Relaxed structures from a DFT study of interstitial H in a stack of monoclinic HfO2(010) between W(110) electrodes with 5.6 more O per nm²

They can include metastable forms and reference structures, such as a clean host or a free molecule. Learned potentials proposed many of the starting structures, and made any amorphous part.

A periodic cell (HHf56O124W75), relaxed in r2SCAN:
256
Lattice="10.59 0 0 -1.6816 10.0883 0 -0.566 0.2273 30.3975" pbc="T T T"
W 2.515 0.905 0.041
W 10.463 0.088 0.125
W 2.664 3.525 0.062
W 0.261 5.515 0.086
W 3.062 8.84 0.068
W 6.397 0.478 2.129
W 4.447 7.879 2.142
W 9.106 1.147 2.21
W 3.96 2.492 2.224
W 6.655 3.165 2.152
W 9.359 3.83 2.207
W 1.455 4.501 2.245
W 4.189 5.183 2.19
W 6.89 5.853 2.163
W -1.004 6.537 2.204
W 1.695 7.184 2.245
W 7.158 8.539 2.173
W -0.72 9.219 2.245
W 1.991 9.876 2.197
W 1.217 1.829 2.26
W 2.431 0.805 4.449
W 5.158 1.483 4.385
W 7.871 2.188 4.397
W 2.707 3.497 4.434
W 5.426 4.166 4.414
W 8.141 4.854 4.446
W 2.966 6.185 4.413
W 5.674 6.843 4.418
W 8.388 7.529 4.446
W 3.223 8.883 4.415
W 5.92 9.502 4.387
W 10.327 0.131 4.46
W -0.02 2.83 4.458
W 0.242 5.509 4.49
W 0.497 8.201 4.455
H 7.77 0.792 5.601
W 3.915 2.474 6.62
W 4.188 5.149 6.635
W 2.028 9.883 6.628
W 6.341 0.438 6.719
W 1.226 1.815 6.658
W 6.647 3.178 6.66
W 9.357 3.837 6.742
W 1.459 4.493 6.673
W 6.916 5.842 6.66
W 1.76 7.197 6.679
W 4.441 7.844 6.667
W 7.165 8.531 6.701
W -0.732 9.188 6.715
W 9.165 1.153 6.765
W -0.997 6.507 6.762
W 2.427 0.768 8.829
W 5.141 1.549 8.835
W 5.328 4.181 8.775
W 5.606 6.892 8.785
W 0.631 8.246 8.757
W 5.865 9.59 8.831
W 10.366 0.154 8.911
W 7.752 2.137 8.912
W 2.674 3.375 8.899
W 2.93 6.062 8.853
W 0.001 2.853 8.97
W 8.051 4.805 8.994
W 0.384 5.502 8.952
W 8.229 7.496 9.02
W 3.186 8.831 8.99
O -0.455 7.152 10.121
O 4.914 8.317 10.201
O -0.744 4.479 10.306
O 4.714 5.708 10.417
O 8.199 8.946 10.521
O 7.832 0.739 10.597
O 7.811 3.376 10.632
O -0.255 1.518 10.658
O 1.834 5.865 10.677
O 7.69 6.214 10.711
O 5.104 0.874 10.762
O 2.076 8.49 10.769
O 2.42 0.647 10.852
O 3.074 3.329 10.918
Hf 6.554 2.061 11.609
Hf 1.453 2.21 11.64
Hf 5.965 7.137 11.678
Hf 0.73 7.242 11.809
Hf 9.344 0.1 12.028
Hf 8.434 4.811 12.065
Hf 3.187 4.972 12.056
Hf 2.242 10.092 12.154
O 6.677 3.873 12.726
O 6.04 8.91 12.652
O 1.45 3.947 12.758
O 0.647 8.904 12.9
O -0.692 6.236 12.979
O 4.63 6.319 13.014
O 0.133 1.288 13.153
O 5.39 1.277 13.22
O 8.017 1.338 13.161
O 7.241 6.278 13.22
O 1.98 6.351 13.246
O 2.734 1.353 13.279
O 9.38 3.82 13.542
O 3.32 8.877 13.476
O 8.543 8.932 13.501
O 4.059 3.898 13.583
Hf 0.507 4.916 14.249
Hf 5.803 4.919 14.246
Hf 4.995 9.954 14.181
Hf -0.362 10.007 14.278
Hf 8.507 7.226 14.647
Hf 9.345 2.134 14.692
Hf 4.061 2.167 14.717
Hf 3.238 7.229 14.694
O 0.497 3.189 15.343
O -0.36 8.241 15.341
O 5 8.235 15.293
O 5.804 3.207 15.353
O 7.933 0.748 15.682
O 2.633 0.761 15.747
O -0.876 5.806 15.74
O 1.779 5.806 15.72
O 7.077 5.803 15.718
O 5.298 0.741 15.796
O -0.021 0.753 15.805
O 4.431 5.818 15.762
O 7.609 8.243 16.147
O 2.313 8.258 16.144
O 3.148 3.208 16.193
O 8.447 3.193 16.163
Hf 6.711 2.132 16.833
Hf 0.562 7.191 16.827
Hf 5.874 7.185 16.831
Hf 1.411 2.152 16.857
Hf 3.148 4.949 17.27
Hf 8.441 4.938 17.255
Hf 2.318 9.991 17.271
Hf 7.606 9.97 17.276
O 1.409 3.896 17.922
O 6.707 3.882 17.918
O 0.573 8.93 17.92
O 5.86 8.931 17.908
O 0.127 1.272 18.311
O 5.424 1.283 18.306
O -0.723 6.319 18.278
O 4.581 6.324 18.286
O 2.774 1.285 18.379
O 8.07 1.273 18.372
O 1.93 6.339 18.364
O 7.226 6.327 18.372
O 9.343 3.882 18.748
O 4.055 3.892 18.758
O 3.221 8.934 18.755
O 8.502 8.926 18.763
Hf 0.492 4.927 19.418
Hf 5.798 4.926 19.421
Hf -0.333 9.972 19.425
Hf 4.962 9.979 19.426
Hf 4.053 2.15 19.859
Hf 9.347 2.151 19.868
Hf 3.212 7.199 19.851
Hf 8.504 7.192 19.864
O 0.492 3.187 20.502
O 5.789 3.196 20.522
O -0.341 8.235 20.506
O 4.964 8.244 20.509
O 2.631 0.74 20.878
O 7.926 0.749 20.9
O 1.782 5.806 20.857
O 7.076 5.813 20.884
O -0.022 0.757 20.998
O 5.28 0.759 20.978
O -0.861 5.798 20.955
O 4.436 5.812 20.955
O 3.12 3.191 21.309
O 8.423 3.197 21.329
O 2.305 8.247 21.336
O 7.616 8.246 21.368
Hf 1.405 2.122 22.017
Hf 6.704 2.136 22.026
Hf 0.575 7.178 22.001
Hf 5.873 7.205 22.015
Hf 3.151 4.933 22.408
Hf 8.445 4.938 22.446
Hf 2.328 9.977 22.453
Hf 7.603 9.976 22.486
O 1.417 3.871 23.062
O 6.716 3.873 23.108
O 0.575 8.91 23.128
O 5.864 8.93 23.138
O 0.122 1.238 23.55
O 2.774 1.279 23.485
O 5.426 1.27 23.517
O -0.719 6.339 23.468
O 1.95 6.331 23.482
O 4.595 6.342 23.473
O 8.059 1.27 23.569
O 7.24 6.332 23.554
O 4.08 3.894 23.854
O 9.346 3.859 23.876
O 3.235 8.92 23.934
O 8.482 8.912 24.001
Hf 0.505 4.925 24.535
Hf 5.816 4.957 24.564
Hf -0.348 9.907 24.592
Hf 4.94 9.949 24.65
Hf 3.98 2.187 25.001
Hf 3.257 7.162 25.026
Hf 9.278 2.158 25.075
Hf 8.52 7.174 25.115
O 0.394 3.215 25.637
O 5.628 3.314 25.75
O 4.943 8.238 25.794
O -0.385 8.264 25.836
O 1.857 5.767 25.931
O 2.541 0.778 25.951
O 7.144 5.769 26.049
O 7.821 0.774 26.105
O -0.799 5.776 26.065
O 4.494 5.804 26.127
O 5.179 0.894 26.28
O 2.947 3.222 26.35
O 8.202 3.261 26.368
O 2.266 8.311 26.391
O -0.194 0.861 26.493
O 7.498 8.262 26.575
Hf 0.766 7.012 27.138
Hf 6.568 2.342 27.241
Hf 5.951 6.99 27.208
Hf 1.223 2.339 27.284
Hf 2.035 10.007 27.435
Hf 3.485 4.716 27.686
Hf 8.837 4.78 27.701
Hf 7.358 9.958 27.663
O -0.526 3.17 28.284
O 2.312 1.048 28.445
O 2.428 6.352 28.398
O 1.908 3.794 28.494
O -0.245 5.94 28.485
O 7.489 1.056 28.636
O 4.795 3.044 28.552
O 7.651 6.344 28.643
O 1.011 8.571 28.608
O 7.291 3.712 28.707
O 5.057 5.775 28.685
O 5.754 8.451 28.691
O -1.815 9.021 29.012
O 3.381 10.246 29.025
W 4.604 1.77 30.35
W -0.529 2.99 30.269
W 4.827 4.394 30.348
W -0.103 8.475 30.33
W 5.434 9.81 30.275
W 7.45 2.354 30.373
W 7.586 5.043 30.373
W 2.388 6.423 30.386
W 5.113 7.116 30.393
W 7.867 7.67 30.357

A periodic cell (HHf56O124W75), relaxed in r2SCAN:
256
Lattice="10.59 0 0 -1.6816 10.0883 0 -0.566 0.2273 30.3975" pbc="T T T"
W 2.519 0.909 0.041
W 5.686 6.891 -0.001
W 10.47 0.092 0.125
W 2.669 3.531 0.061
W 0.271 5.523 0.086
W 3.067 8.845 0.068
W 6.405 0.482 2.122
W 4.455 7.885 2.144
W 9.116 1.154 2.215
W 3.961 2.502 2.217
W 6.661 3.167 2.161
W 9.367 3.838 2.208
W 1.463 4.509 2.246
W 4.196 5.191 2.192
W 6.898 5.856 2.167
W -0.997 6.543 2.205
W 1.704 7.191 2.249
W 7.168 8.544 2.177
W -0.713 9.224 2.25
W 1.995 9.88 2.197
W 1.223 1.835 2.26
W 5.12 1.504 4.373
W 7.916 2.198 4.42
W 2.711 3.504 4.436
W 5.438 4.174 4.42
W 8.151 4.861 4.45
W 2.976 6.192 4.418
W 5.684 6.851 4.422
W 3.228 8.884 4.419
W 5.962 9.508 4.411
W 10.33 0.139 4.466
W 2.432 0.81 4.453
W -0.007 2.842 4.459
W 0.253 5.519 4.495
W 8.397 7.535 4.45
W 0.506 8.207 4.46
H 6.743 0.91 5.015
W 3.923 2.482 6.629
W 4.193 5.157 6.641
W 2.044 9.889 6.638
W 9.129 1.148 6.716
W 1.221 1.821 6.66
W 6.656 3.185 6.666
W 9.365 3.84 6.746
W 1.468 4.498 6.676
W 6.923 5.846 6.668
W 1.77 7.208 6.69
W 4.448 7.851 6.679
W 7.171 8.545 6.697
W -0.727 9.195 6.719
W 6.385 0.434 6.76
W -0.988 6.512 6.765
W 2.427 0.777 8.822
W 5.153 1.571 8.834
W 5.335 4.186 8.799
W 2.933 6.081 8.847
W 5.604 6.895 8.783
W 0.65 8.255 8.771
W 5.901 9.579 8.846
W 10.353 0.159 8.894
W 7.78 2.137 8.908
W 2.676 3.383 8.902
W 0.006 2.855 8.967
W 8.059 4.801 8.996
W 0.392 5.503 8.959
W 8.24 7.496 9.017
W 3.187 8.894 9.054
O -0.461 7.157 10.116
O 4.938 8.307 10.217
O -0.752 4.488 10.312
O 4.722 5.708 10.42
O 8.199 8.956 10.512
O 7.84 0.743 10.601
O 7.811 3.366 10.63
O 5.148 0.694 10.695
O -0.249 1.518 10.655
O 1.825 5.864 10.678
O 7.69 6.217 10.714
O 2.432 0.66 10.849
O 2.041 8.47 10.778
O 3.074 3.328 10.924
Hf 6.524 2.046 11.564
Hf 1.449 2.21 11.641
Hf 5.966 7.131 11.688
Hf 0.709 7.229 11.816
Hf 9.339 0.102 12.028
Hf 8.422 4.798 12.064
Hf 3.18 4.974 12.055
Hf 2.225 10.077 12.153
O 6.658 3.861 12.708
O 6.039 8.905 12.657
O 1.439 3.948 12.755
O 0.637 8.897 12.904
O -0.706 6.229 12.988
O 4.624 6.317 13.014
O 0.125 1.285 13.153
O 5.366 1.278 13.174
O 8.007 1.332 13.163
O 1.972 6.348 13.248
O 7.235 6.265 13.223
O 2.721 1.346 13.281
O 9.369 3.815 13.545
O 3.313 8.873 13.474
O 8.539 8.925 13.497
O 4.046 3.899 13.585
Hf 5.798 4.908 14.24
Hf 4.985 9.955 14.172
Hf 0.499 4.909 14.253
Hf -0.372 10.003 14.28
Hf 8.502 7.219 14.647
Hf 9.333 2.127 14.69
Hf 4.049 2.165 14.711
Hf 3.234 7.225 14.693
O 0.492 3.182 15.341
O 5.801 3.197 15.342
O -0.367 8.236 15.343
O 4.997 8.235 15.288
O 7.923 0.742 15.682
O 2.624 0.757 15.747
O -0.881 5.8 15.742
O 1.773 5.8 15.721
O 7.071 5.796 15.716
O -0.03 0.748 15.804
O 5.288 0.738 15.778
O 4.427 5.814 15.759
O 7.604 8.238 16.147
O 2.309 8.254 16.143
O 3.145 3.203 16.191
O 8.441 3.188 16.164
Hf 6.706 2.128 16.828
Hf 0.557 7.187 16.828
Hf 5.868 7.181 16.826
Hf 1.405 2.148 16.857
Hf 3.144 4.946 17.268
Hf 8.435 4.933 17.255
Hf 2.312 9.987 17.267
Hf 7.599 9.965 17.275
O 1.405 3.893 17.921
O 6.699 3.879 17.913
O 0.57 8.927 17.919
O 5.854 8.927 17.906
O 0.122 1.269 18.31
O 5.418 1.278 18.296
O -0.727 6.316 18.278
O 4.576 6.321 18.283
O 2.77 1.282 18.378
O 8.065 1.27 18.371
O 1.926 6.336 18.364
O 7.221 6.324 18.37
O 9.338 3.879 18.748
O 4.05 3.89 18.756
O 3.216 8.932 18.753
O 8.498 8.923 18.762
Hf 0.489 4.924 19.418
Hf 5.794 4.924 19.419
Hf -0.337 9.969 19.425
Hf 4.957 9.977 19.424
Hf 3.209 7.197 19.849
Hf 4.049 2.148 19.857
Hf 9.343 2.148 19.867
Hf 8.501 7.189 19.863
O 0.489 3.184 20.501
O 5.788 3.193 20.518
O -0.344 8.232 20.505
O 4.962 8.242 20.507
O 2.627 0.738 20.877
O 7.922 0.747 20.898
O 1.779 5.804 20.855
O 7.073 5.811 20.882
O -0.025 0.755 20.998
O 5.277 0.757 20.975
O -0.864 5.796 20.955
O 4.433 5.81 20.953
O 3.118 3.19 21.308
O 8.422 3.195 21.33
O 2.303 8.246 21.334
O 7.614 8.244 21.368
Hf 1.402 2.12 22.017
Hf 6.702 2.135 22.025
Hf 0.573 7.177 22
Hf 5.871 7.205 22.014
Hf 3.149 4.931 22.407
Hf 8.443 4.937 22.446
Hf 2.327 9.976 22.452
Hf 7.6 9.975 22.486
O 1.415 3.871 23.061
O 6.714 3.872 23.106
O 0.573 8.909 23.127
O 5.862 8.929 23.137
O 0.12 1.238 23.549
O 2.773 1.278 23.484
O 5.424 1.269 23.514
O -0.72 6.339 23.468
O 1.95 6.331 23.48
O 4.594 6.341 23.472
O 8.058 1.27 23.569
O 7.239 6.331 23.553
O 4.079 3.895 23.853
O 9.343 3.859 23.877
O 3.234 8.92 23.932
O 8.481 8.912 24.001
Hf 0.504 4.925 24.535
Hf 5.816 4.957 24.564
Hf -0.349 9.907 24.591
Hf 4.939 9.95 24.651
Hf 3.98 2.188 25
Hf 3.257 7.162 25.025
Hf 9.278 2.158 25.076
Hf 8.519 7.174 25.116
O 0.395 3.216 25.636
O 5.631 3.313 25.748
O 4.944 8.239 25.794
O -0.384 8.265 25.835
O 1.856 5.768 25.929
O 2.539 0.781 25.95
O 7.143 5.771 26.049
O 7.822 0.774 26.106
O -0.799 5.777 26.066
O 4.495 5.804 26.127
O 5.179 0.894 26.277
O 2.95 3.224 26.351
O 8.205 3.261 26.372
O 2.267 8.312 26.389
O -0.193 0.862 26.493
O 7.501 8.263 26.577
Hf 0.768 7.013 27.137
Hf 6.569 2.343 27.243
Hf 5.952 6.994 27.209
Hf 1.226 2.34 27.282
Hf 2.034 10.008 27.432
Hf 3.49 4.717 27.688
Hf 8.84 4.781 27.705
Hf 7.36 9.96 27.665
O -0.521 3.172 28.286
O 2.313 1.05 28.445
O 2.433 6.355 28.397
O 4.8 3.049 28.549
O 1.912 3.795 28.494
O -0.239 5.94 28.486
O 7.491 1.059 28.639
O 7.656 6.346 28.646
O 1.012 8.573 28.605
O 7.295 3.713 28.71
O 5.061 5.778 28.687
O 5.758 8.455 28.692
O -1.808 9.024 29.014
O 3.375 10.254 29.021
W 4.611 1.774 30.347
W -0.525 2.992 30.27
W 4.837 4.397 30.35
W -0.096 8.478 30.33
W 5.451 9.811 30.281
W 7.454 2.357 30.376
W 7.592 5.045 30.377
W 2.394 6.428 30.386
W 7.874 7.673 30.359

A periodic cell (HHf56O124W75), relaxed in r2SCAN:
256
Lattice="10.59 0 0 -1.6816 10.0883 0 -0.566 0.2273 30.3975" pbc="T T T"
W 2.514 0.905 0.039
W 10.465 0.088 0.121
W 2.665 3.525 0.063
W 0.262 5.515 0.085
W 3.065 8.839 0.066
W 6.395 0.478 2.131
W 4.447 7.878 2.142
W 9.104 1.151 2.202
W 3.96 2.492 2.225
W 6.653 3.165 2.155
W 9.359 3.831 2.206
W 1.455 4.501 2.246
W 4.189 5.183 2.19
W 6.889 5.856 2.164
W -1.004 6.536 2.203
W 1.695 7.182 2.244
W 7.158 8.543 2.179
W -0.714 9.216 2.239
W 1.994 9.877 2.194
W 1.22 1.829 2.258
W 10.368 0.117 4.448
W 2.441 0.806 4.45
W 5.164 1.48 4.391
W 7.843 2.188 4.413
W 2.708 3.497 4.435
W 5.426 4.164 4.414
W 8.14 4.855 4.447
W 2.966 6.183 4.414
W 5.671 6.841 4.421
W 8.383 7.528 4.448
W 3.219 8.879 4.413
W 5.886 9.503 4.406
W -0.017 2.837 4.458
W 0.241 5.509 4.49
W 0.502 8.199 4.455
H 8.726 0.7 5.053
W 3.919 2.473 6.62
W 4.187 5.148 6.637
W 2.037 9.883 6.628
W 6.377 0.448 6.686
W 1.222 1.813 6.657
W 6.65 3.168 6.655
W 9.354 3.836 6.745
W 1.46 4.493 6.676
W 6.914 5.84 6.661
W 1.757 7.198 6.679
W 4.44 7.846 6.671
W 7.162 8.531 6.704
W -0.735 9.19 6.719
W 9.131 1.155 6.792
W -0.996 6.506 6.764
W 2.429 0.767 8.826
W 5.149 1.541 8.826
W 5.33 4.179 8.774
W 5.608 6.892 8.786
W 0.631 8.246 8.76
W 5.854 9.591 8.838
W 10.365 0.151 8.91
W 7.746 2.137 8.923
W 2.673 3.372 8.899
W 2.931 6.059 8.857
W 0.003 2.853 8.971
W 8.05 4.806 8.995
W 0.383 5.501 8.954
W 8.227 7.492 9.02
W 3.191 8.824 8.982
O -0.457 7.154 10.125
O 4.909 8.312 10.206
O -0.748 4.482 10.308
O 4.712 5.701 10.41
O 8.186 8.948 10.517
O 7.826 0.74 10.602
O 7.813 3.377 10.64
O -0.257 1.518 10.657
O 1.835 5.865 10.678
O 7.688 6.215 10.715
O 2.418 0.646 10.85
O 5.096 0.896 10.768
O 2.075 8.493 10.764
O 3.074 3.328 10.918
Hf 6.551 2.065 11.617
Hf 1.453 2.21 11.639
Hf 5.965 7.138 11.679
Hf 0.731 7.243 11.809
Hf 9.342 0.101 12.029
Hf 8.435 4.813 12.066
Hf 3.186 4.968 12.059
Hf 2.243 10.094 12.151
O 6.674 3.875 12.729
O 6.04 8.91 12.654
O 1.449 3.946 12.759
O 0.647 8.905 12.899
O -0.691 6.236 12.98
O 4.629 6.317 13.011
O 0.133 1.289 13.153
O 5.39 1.276 13.226
O 8.016 1.339 13.163
O 1.98 6.35 13.247
O 7.24 6.28 13.223
O 2.734 1.353 13.278
O 9.38 3.82 13.544
O 3.32 8.876 13.474
O 8.543 8.932 13.499
O 4.058 3.897 13.585
Hf 0.506 4.916 14.25
Hf 5.802 4.92 14.249
Hf 4.995 9.953 14.183
Hf -0.361 10.007 14.277
Hf 8.507 7.226 14.648
Hf 9.345 2.135 14.694
Hf 4.06 2.166 14.718
Hf 3.237 7.229 14.694
O 0.497 3.189 15.344
O -0.36 8.242 15.341
O 5 8.234 15.294
O 5.803 3.207 15.355
O 7.933 0.748 15.683
O 2.633 0.761 15.746
O -0.877 5.806 15.74
O 1.778 5.805 15.721
O 7.077 5.802 15.72
O 5.298 0.74 15.798
O -0.02 0.753 15.805
O 4.43 5.818 15.762
O 7.608 8.243 16.147
O 2.312 8.258 16.144
O 3.148 3.208 16.194
O 8.446 3.193 16.164
Hf 6.711 2.131 16.834
Hf 0.561 7.191 16.827
Hf 5.873 7.185 16.832
Hf 1.411 2.151 16.857
Hf 3.148 4.949 17.27
Hf 8.441 4.938 17.256
Hf 2.318 9.99 17.272
Hf 7.606 9.97 17.276
O 1.409 3.896 17.923
O 6.707 3.882 17.919
O 0.573 8.93 17.92
O 5.86 8.931 17.908
O 0.127 1.271 18.311
O 5.424 1.283 18.307
O -0.723 6.319 18.278
O 4.58 6.324 18.286
O 2.774 1.284 18.379
O 8.07 1.273 18.373
O 1.93 6.339 18.364
O 7.225 6.328 18.372
O 9.343 3.882 18.749
O 4.055 3.892 18.758
O 3.221 8.934 18.755
O 8.502 8.926 18.763
Hf 0.492 4.927 19.418
Hf 5.798 4.925 19.422
Hf -0.333 9.971 19.426
Hf 4.962 9.979 19.427
Hf 4.053 2.15 19.859
Hf 9.347 2.151 19.868
Hf 3.212 7.198 19.851
Hf 8.504 7.192 19.864
O 0.492 3.187 20.502
O 5.789 3.196 20.523
O -0.341 8.234 20.506
O 4.964 8.244 20.509
O 2.63 0.739 20.877
O 7.925 0.748 20.9
O 1.782 5.805 20.856
O 7.076 5.812 20.884
O -0.022 0.756 20.998
O 5.28 0.758 20.978
O -0.861 5.798 20.955
O 4.436 5.811 20.955
O 3.12 3.191 21.309
O 8.423 3.197 21.329
O 2.305 8.247 21.335
O 7.616 8.245 21.368
Hf 1.404 2.121 22.017
Hf 6.704 2.135 22.027
Hf 0.575 7.177 22.001
Hf 5.873 7.205 22.015
Hf 3.151 4.932 22.408
Hf 8.445 4.938 22.447
Hf 2.328 9.976 22.453
Hf 7.602 9.976 22.486
O 1.417 3.87 23.062
O 6.716 3.872 23.109
O 0.574 8.909 23.128
O 5.864 8.929 23.138
O 0.122 1.238 23.549
O 2.774 1.278 23.485
O 5.426 1.269 23.517
O -0.718 6.338 23.468
O 1.95 6.33 23.481
O 4.595 6.341 23.473
O 8.059 1.27 23.569
O 7.24 6.331 23.554
O 4.08 3.894 23.853
O 9.346 3.858 23.875
O 3.235 8.919 23.933
O 8.482 8.912 24.001
Hf 0.505 4.925 24.535
Hf 5.816 4.956 24.564
Hf -0.348 9.906 24.591
Hf 4.94 9.948 24.65
Hf 3.98 2.187 25.001
Hf 3.257 7.16 25.026
Hf 9.278 2.157 25.075
Hf 8.519 7.174 25.115
O 0.394 3.215 25.637
O 5.629 3.313 25.75
O 4.943 8.238 25.794
O -0.384 8.264 25.835
O 1.856 5.767 25.929
O 2.54 0.779 25.951
O 7.143 5.768 26.049
O 7.821 0.773 26.105
O -0.799 5.776 26.065
O 4.494 5.803 26.128
O 5.179 0.893 26.279
O 2.947 3.222 26.35
O 8.203 3.259 26.368
O 2.266 8.31 26.389
O -0.195 0.86 26.493
O 7.499 8.261 26.575
Hf 0.767 7.011 27.137
Hf 6.569 2.342 27.242
Hf 5.951 6.99 27.208
Hf 1.223 2.337 27.282
Hf 2.035 10.005 27.433
Hf 3.487 4.714 27.687
Hf 8.838 4.779 27.702
Hf 7.357 9.957 27.663
O -0.525 3.168 28.286
O 2.313 1.047 28.444
O 2.429 6.351 28.397
O 1.909 3.792 28.494
O -0.244 5.939 28.485
O 7.488 1.055 28.638
O 4.797 3.045 28.55
O 7.652 6.343 28.644
O 1.012 8.57 28.606
O 7.293 3.712 28.707
O 5.058 5.776 28.687
O 5.756 8.452 28.69
O -1.814 9.018 29.012
O 3.377 10.249 29.023
W 4.602 1.772 30.347
W -0.529 2.99 30.27
W 4.829 4.393 30.349
W -0.102 8.475 30.327
W 5.438 9.807 30.277
W 7.446 2.352 30.375
W 7.587 5.042 30.373
W 2.388 6.422 30.384
W 5.115 7.116 30.394
W 7.865 7.671 30.356
